Relaxed crystal structures

CuMgInTe3 (C2221), relaxed in r2SCAN:
{"group": "C222_1", "cell": {"a": 6.302, "b": 18.994, "c": 6.309}, "sites": [["Cu", "4b", 0, 0.08, 0.25], ["In", "4b", 0, 0.4187, 0.25], ["Mg", "4b", 0, 0.7503, 0.25], ["Te", "4a", 0.2189, 0, 0], ["Te", "8c", 0.2347, 0.1622, 0.4839]]}

Cu2In2SiS6 (Cc), relaxed in r2SCAN:
{"group": "Cc", "cell": {"a": 11.919, "b": 6.812, "c": 12.011, "beta": 110.34}, "sites": [["Cu", "4a", 0, 0.1156, 0], ["Cu", "4a", 0.2008, 0.2714, 0.6548], ["In", "4a", 0.0167, 0.3814, 0.3053], ["In", "4a", 0.3416, 0.0711, 0.9984], ["Si", "4a", 0.267, 0.2407, 0.2401], ["S", "4a", 0.0196, 0.2276, 0.4967], ["S", "4a", 0.1906, 0.2607, 0.0536], ["S", "4a", 0.1947, 0.0119, 0.7912], ["S", "4a", 0.2143, 0.5, 0.3048], ["S", "4a", 0.3824, 0.2496, 0.6087], ["S", "4a", 0.4546, 0.242, 0.3069]]}

Cu2In2SiS6 (C2), relaxed in r2SCAN:
{"group": "C2", "cell": {"a": 5.515, "b": 15.338, "c": 5.568, "beta": 89.85}, "sites": [["Cu", "2a", 0, 0.088, 0], ["Cu", "2b", 0, 0.9099, 0.5], ["In", "2a", 0, 0.4128, 0], ["In", "2b", 0, 0.5956, 0.5], ["Si", "2a", 0, 0.7517, 0], ["S", "4c", 0.2249, 0.0013, 0.7406], ["S", "4c", 0.2472, 0.1808, 0.2174], ["S", "4c", 0.2214, 0.822, 0.2488]]}
